Relaxed structures: Im-3m W(110) on C2/c LiTa3O8(110)

11 cells of W(110) on 2 of LiTa3O8(110), with [1-13] along [001]; the film is strained by +0.2% and −4.1% in the plane and +1.6% along its normal. The learned potential PET-MAD placed the film on the substrate, for up to three pairs of terminations. DFT then relaxed up to 6 Å on each side of the interface, with the rest of the substrate held and the rest of the film rigid, and the same atoms of each slab alone.

The interface (Li12O96Ta36W66), relaxed in r2SCAN+rVV10:
210
Lattice="5.0269 0 0 -0.1262 14.8423 0 0 0 48" pbc="T T F"
O 1.553 0.21 6.554
O 1.49 7.631 6.554
O 4.385 1.633 7.897
O 4.321 9.054 7.897
Ta 0.987 0.637 8.118
Ta 0.924 8.058 8.118
O 1.822 2.465 8.543
O 1.759 9.886 8.543
O -0.049 6.377 8.64
O -0.112 13.798 8.64
Li 0.864 4.193 8.801
Li 0.801 11.615 8.801
O 2.62 0.104 9.328
O 4.011 4.068 9.337
O 2.557 7.525 9.328
O 3.948 11.489 9.337
Ta 3.462 2.24 9.441
Ta 3.399 9.661 9.441
Ta 3.546 5.955 9.79
Ta 3.483 13.376 9.79
O 0.058 1.329 10.412
O 1.813 5.09 10.358
O -0.005 8.75 10.412
O 1.75 12.511 10.358
O 2.62 2.249 11.236
O 2.557 9.671 11.236
O 4.388 6.093 11.435
O 4.325 13.514 11.435
Ta 1.045 1.495 12.032
Ta 0.982 8.916 12.032
O 0.29 3.396 12.223
Ta 1.056 5.082 12.161
O 0.227 10.818 12.223
Ta 0.993 12.503 12.161
O 1.878 7.146 12.256
O 1.815 14.568 12.256
O 4.471 0.894 13.035
O 4.408 8.316 13.035
O 2.642 4.855 13.107
O 2.579 12.276 13.107
Li 3.581 3.031 13.365
Ta 3.535 6.64 13.401
Li 3.518 10.452 13.365
Ta 3.472 14.061 13.401
O 0.128 5.745 13.833
O 0.065 13.166 13.833
O 1.831 1.994 13.929
O 1.768 9.415 13.929
O 2.818 6.895 15.107
O 2.755 14.316 15.107
O 4.52 3.144 15.203
O 4.457 10.565 15.203
Ta 1.113 2.248 15.636
Ta 1.05 9.67 15.636
Li 1.067 5.857 15.671
Li 1.004 13.279 15.671
O 2.007 4.034 15.93
O 1.944 11.455 15.93
O 0.24 0.573 16.001
O 0.177 7.994 16.001
O 2.782 1.715 16.736
O 2.719 9.136 16.736
O 4.344 5.513 16.801
O 4.281 12.934 16.801
Ta 3.626 3.79 16.894
Ta 3.581 7.387 16.919
Ta 3.563 11.211 16.894
Ta 3.518 14.808 16.919
O 0.268 2.819 17.637
O 0.205 10.241 17.637
O 1.958 6.609 17.699
O 1.894 14.03 17.699
O 2.754 3.768 18.608
O 2.691 11.189 18.608
O 4.506 0.136 18.67
O 4.443 7.558 18.67
Ta 1.131 2.99 19.388
Ta 1.085 6.587 19.413
Ta 1.067 10.412 19.388
Ta 1.022 14.008 19.413
O 0.367 4.864 19.506
O 0.304 12.286 19.506
O 1.993 1.241 19.571
O 1.93 8.662 19.571
O 4.534 2.383 20.306
O 4.471 9.804 20.306
O 2.705 6.343 20.377
O 2.642 13.764 20.377
Li 3.644 4.519 20.635
Li 3.581 11.941 20.635
Ta 3.662 0.707 20.671
Ta 3.599 8.129 20.671
O 0.191 7.233 21.103
O 0.128 14.654 21.103
O 1.894 3.482 21.2
O 1.831 10.903 21.2
O 2.944 0.962 22.377
O 2.881 8.383 22.377
O 4.583 4.632 22.474
O 4.52 12.053 22.474
Ta 1.176 3.737 22.906
Li 1.131 7.346 22.942
Ta 1.113 11.158 22.906
Li 1.067 14.767 22.942
O 2.07 5.522 23.2
O 2.007 12.943 23.2
O 0.304 2.061 23.271
O 0.24 9.483 23.271
O 2.833 3.216 24.012
O 2.782 10.606 24.016
O 4.424 6.987 24.057
Ta 3.652 12.716 24.148
O 4.349 14.451 24.076
Ta 3.676 1.458 24.19
Ta 3.69 5.284 24.16
Ta 3.671 8.892 24.185
O 0.283 11.751 24.844
O 2.066 0.669 25.026
O 0.318 4.328 24.96
O 2.075 8.03 24.991
O 2.772 12.738 25.844
O 2.855 5.291 25.921
O 4.54 8.991 25.935
O 4.449 1.685 25.953
Ta 1.038 0.73 26.645
O 1.869 2.705 26.734
Ta 1.201 4.532 26.703
Ta 1.194 8.153 26.657
Ta 1.157 11.935 26.666
O 1.979 10.125 26.771
O 0.337 13.798 26.756
O 0.511 6.402 26.869
O 4.516 11.348 27.349
Li 3.627 13.163 27.547
Li 3.755 6.013 27.576
O 4.69 4.084 27.846
O 2.713 7.896 27.872
O 2.471 0.535 27.96
Ta 3.452 2.484 28.023
Ta 3.627 9.738 27.97
O 0.002 1.334 28.343
O 0.296 8.791 28.4
O 1.959 12.23 28.424
O 2.241 4.55 28.502
W 1.768 0.555 30.037
W 4.765 4.534 30.202
W 2.431 5.867 30.223
W 3.362 11.284 30.242
W 1.093 12.674 30.241
W 2.078 3.197 30.288
W 0.163 7.192 30.301
W 2.821 8.52 30.323
W 0.541 9.9 30.256
W 4.493 1.838 30.401
W 3.907 13.99 30.43
W 2.991 1.173 32.518
W 0.726 2.512 32.547
W 3.444 3.867 32.49
W 1.121 5.211 32.479
W 3.848 6.549 32.491
W 1.55 7.898 32.507
W 4.28 9.269 32.482
W 1.98 10.614 32.496
W 4.731 11.953 32.514
W 2.435 13.321 32.488
W 0.171 14.655 32.526
W 1.641 0.484 34.789
W 4.369 1.838 34.786
W 2.071 3.192 34.787
W 4.794 4.54 34.778
W 2.496 5.881 34.771
W 0.196 7.233 34.769
W 2.928 8.578 34.775
W 0.635 9.927 34.771
W 3.364 11.28 34.768
W 1.073 12.629 34.769
W 3.805 13.981 34.785
W 3 1.16 37.045
W 0.703 2.51 37.045
W 3.434 3.859 37.045
W 1.137 5.208 37.045
W 3.868 6.557 37.045
W 1.571 7.907 37.045
W 4.302 9.256 37.045
W 2.005 10.605 37.045
W 4.736 11.955 37.045
W 2.44 13.304 37.045
W 0.143 14.653 37.045
W 1.639 0.486 39.304
W 4.37 1.836 39.304
W 2.073 3.185 39.304
W 4.804 4.534 39.304
W 2.507 5.883 39.304
W 0.211 7.233 39.304
W 2.941 8.582 39.304
W 0.645 9.931 39.304
W 3.375 11.281 39.304
W 1.079 12.63 39.304
W 3.809 13.979 39.304
W 3.008 1.161 41.498
W 0.712 2.51 41.498
W 3.442 3.86 41.498
W 1.146 5.209 41.498
W 3.876 6.558 41.498
W 1.58 7.907 41.498
W 4.31 9.257 41.498
W 2.014 10.606 41.498
W 4.744 11.955 41.498
W 2.448 13.305 41.498
W 0.152 14.654 41.498

The strained slab of Im-3m W(110) alone (W66), relaxed in r2SCAN+rVV10:
66
Lattice="5.0269 0 0 -0.1262 14.8423 0 0 0 25.6" pbc="T T F"
W 1.515 0.414 7.191
W 4.245 1.763 7.191
W 1.949 3.113 7.191
W 4.679 4.462 7.191
W 2.383 5.811 7.191
W 0.087 7.16 7.191
W 2.817 8.509 7.191
W 0.52 9.859 7.191
W 3.251 11.208 7.191
W 0.955 12.557 7.191
W 3.685 13.907 7.191
W 2.878 1.088 9.391
W 0.582 2.437 9.391
W 3.313 3.786 9.391
W 1.016 5.136 9.391
W 3.747 6.485 9.391
W 1.45 7.834 9.391
W 4.181 9.184 9.391
W 1.884 10.533 9.391
W 4.615 11.882 9.391
W 2.318 13.231 9.391
W 0.022 14.581 9.391
W 1.513 0.413 11.672
W 4.243 1.763 11.672
W 1.947 3.112 11.672
W 4.677 4.461 11.672
W 2.381 5.81 11.672
W 0.084 7.16 11.672
W 2.815 8.509 11.672
W 0.518 9.858 11.672
W 3.249 11.208 11.672
W 0.952 12.557 11.672
W 3.683 13.906 11.672
W 2.877 1.088 13.937
W 0.581 2.437 13.937
W 3.311 3.787 13.937
W 1.015 5.136 13.937
W 3.745 6.485 13.937
W 1.449 7.835 13.937
W 4.179 9.184 13.937
W 1.883 10.533 13.937
W 4.613 11.882 13.937
W 2.317 13.232 13.937
W 0.02 14.581 13.937
W 1.516 0.414 16.197
W 4.247 1.764 16.197
W 1.951 3.113 16.197
W 4.681 4.462 16.197
W 2.385 5.811 16.197
W 0.088 7.161 16.197
W 2.819 8.51 16.197
W 0.522 9.859 16.197
W 3.253 11.209 16.197
W 0.956 12.558 16.197
W 3.687 13.907 16.197
W 2.885 1.089 18.391
W 0.589 2.438 18.391
W 3.32 3.788 18.391
W 1.023 5.137 18.391
W 3.754 6.486 18.391
W 1.457 7.835 18.391
W 4.188 9.185 18.391
W 1.891 10.534 18.391
W 4.622 11.883 18.391
W 2.325 13.233 18.391
W 0.029 14.582 18.391

The interface (Li12O96Ta36W66), relaxed in r2SCAN+rVV10:
210
Lattice="5.0269 0 0 -0.1262 14.8423 0 0 0 50.4" pbc="T T F"
O 1.691 0.329 6.881
O 1.628 7.75 6.881
Li 3.03 1.61 6.976
Li 2.967 9.031 6.976
O 4.431 1.613 8.169
O 4.368 9.034 8.169
Ta 0.999 0.579 8.492
Ta 0.936 8 8.492
O 1.977 2.326 8.726
O 1.914 9.747 8.726
O 4.927 6.402 8.899
O 4.864 13.823 8.899
O 2.612 0.042 9.663
O 3.97 4.04 9.672
O 2.549 7.463 9.663
O 3.906 11.461 9.672
Ta 3.5 2.246 9.821
Ta 3.437 9.667 9.821
Ta 3.556 5.883 10.106
Ta 3.493 13.304 10.106
O 0.108 1.31 10.677
O 0.045 8.732 10.677
O 1.842 5.128 10.767
O 1.779 12.549 10.767
O 2.619 2.244 11.542
O 2.556 9.665 11.542
O 4.397 6.093 11.755
O 4.334 13.514 11.755
Ta 1.033 1.482 12.374
Ta 0.97 8.903 12.374
O 0.282 3.367 12.546
Ta 1.049 5.064 12.481
O 0.219 10.788 12.546
Ta 0.986 12.486 12.481
O 1.874 7.171 12.612
O 1.811 14.592 12.612
O 4.471 0.894 13.362
O 2.642 4.855 13.433
O 4.408 8.316 13.362
O 2.579 12.276 13.433
Li 3.581 3.031 13.692
Ta 3.535 6.64 13.727
Li 3.518 10.452 13.692
Ta 3.472 14.061 13.727
O 0.128 5.745 14.159
O 0.065 13.166 14.159
O 1.831 1.994 14.256
O 1.768 9.415 14.256
O 2.818 6.895 15.434
O 2.755 14.316 15.434
O 4.52 3.144 15.53
O 4.457 10.565 15.53
Ta 1.113 2.248 15.962
Li 1.067 5.857 15.998
Ta 1.05 9.67 15.962
Li 1.004 13.279 15.998
O 0.24 0.573 16.328
O 2.007 4.034 16.256
O 0.177 7.994 16.328
O 1.944 11.455 16.256
O 2.782 1.715 17.062
O 4.344 5.513 17.128
O 2.719 9.136 17.062
O 4.281 12.934 17.128
Ta 3.626 3.79 17.22
Ta 3.581 7.387 17.246
Ta 3.563 11.211 17.22
Ta 3.518 14.808 17.246
O 0.268 2.819 17.964
O 1.958 6.609 18.025
O 0.205 10.241 17.964
O 1.894 14.03 18.025
O 2.754 3.768 18.935
O 2.691 11.189 18.935
O 4.506 0.136 18.996
O 4.443 7.558 18.996
Ta 1.131 2.99 19.714
Ta 1.085 6.587 19.74
Ta 1.067 10.412 19.714
Ta 1.022 14.008 19.74
O 0.367 4.864 19.832
O 0.304 12.286 19.832
O 1.993 1.241 19.898
O 1.93 8.662 19.898
O 4.534 2.383 20.633
O 4.471 9.804 20.633
O 2.705 6.343 20.704
O 2.642 13.764 20.704
Ta 3.662 0.707 20.997
Li 3.644 4.519 20.962
Ta 3.599 8.129 20.997
Li 3.581 11.941 20.962
O 0.191 7.233 21.43
O 0.128 14.654 21.43
O 1.894 3.482 21.526
O 1.831 10.903 21.526
O 2.944 0.962 22.704
O 2.881 8.383 22.704
O 4.583 4.632 22.8
O 4.52 12.053 22.8
Ta 1.176 3.737 23.233
Ta 1.113 11.158 23.233
Li 1.131 7.346 23.268
Li 1.067 14.767 23.268
O 2.07 5.522 23.527
O 2.007 12.943 23.527
O 0.304 2.061 23.598
O 0.24 9.483 23.598
O 2.843 3.199 24.344
O 2.779 10.629 24.334
O 4.42 7.006 24.427
O 4.358 14.421 24.434
Ta 3.665 5.296 24.482
Ta 3.655 8.885 24.55
Ta 3.587 12.713 24.496
Ta 3.747 1.458 24.567
O 0.337 4.279 25.204
O 0.254 11.717 25.234
O 2.143 0.718 25.394
O 2.039 8.153 25.361
O 2.882 5.24 26.195
O 2.768 12.645 26.192
O 4.647 1.648 26.295
O 4.519 9.092 26.284
Ta 1.172 4.499 26.856
Ta 1.044 11.932 26.906
Ta 1.289 0.743 27.113
Ta 1.14 8.129 27.066
O 0.678 6.335 27.208
O 2.158 2.887 27.332
O 2.028 10.315 27.299
O 0.675 13.784 27.32
O 4.782 3.938 27.967
O 4.649 11.353 28.047
O 2.676 7.999 28.138
O 2.792 0.612 28.261
Ta 3.646 9.733 28.43
Ta 3.824 2.342 28.459
O 0.203 8.723 28.735
O 0.351 1.299 28.778
Li 1.631 0.238 29.843
Li 1.628 8.289 29.874
O 2.887 9.902 30.083
O 3.486 2.835 30.162
W 3.856 3.034 32.146
W 2.539 9.808 32.151
W 3.447 0.324 32.376
W 1.137 1.69 32.42
W 1.571 4.389 32.385
W 4.346 5.744 32.357
W 2.049 7.074 32.405
W 4.821 8.439 32.38
W 0.223 11.148 32.385
W 2.948 12.517 32.353
W 0.615 13.835 32.37
W 3.848 10.464 34.549
W 1.559 11.792 34.546
W 4.833 1.046 34.564
W 2.547 2.375 34.565
W 0.241 3.724 34.575
W 2.986 5.047 34.555
W 0.683 6.412 34.576
W 3.416 7.783 34.559
W 1.129 9.115 34.565
W 4.279 13.164 34.574
W 1.986 14.506 34.575
W 3.478 0.347 36.844
W 1.182 1.693 36.839
W 3.91 3.046 36.843
W 1.614 4.393 36.839
W 4.343 5.749 36.837
W 2.052 7.088 36.837
W 4.782 8.444 36.835
W 2.486 9.79 36.837
W 0.186 11.141 36.833
W 2.917 12.485 36.84
W 0.62 13.838 36.837
W 4.843 1.02 39.106
W 2.547 2.37 39.106
W 0.251 3.719 39.106
W 2.981 5.068 39.106
W 0.685 6.418 39.106
W 3.415 7.767 39.106
W 1.119 9.116 39.106
W 3.849 10.465 39.106
W 1.553 11.815 39.106
W 4.283 13.164 39.106
W 1.987 14.513 39.106
W 3.483 0.346 41.365
W 1.187 1.696 41.365
W 3.917 3.045 41.365
W 1.621 4.394 41.365
W 4.351 5.744 41.365
W 2.055 7.093 41.365
W 4.785 8.442 41.365
W 2.489 9.791 41.365
W 0.192 11.141 41.365
W 2.923 12.49 41.365
W 0.626 13.839 41.365
W 4.852 1.021 43.56
W 2.556 2.37 43.56
W 0.259 3.72 43.56
W 2.99 5.069 43.56
W 0.693 6.418 43.56
W 3.424 7.768 43.56
W 1.127 9.117 43.56
W 3.858 10.466 43.56
W 1.561 11.816 43.56
W 4.292 13.165 43.56
W 1.995 14.514 43.56
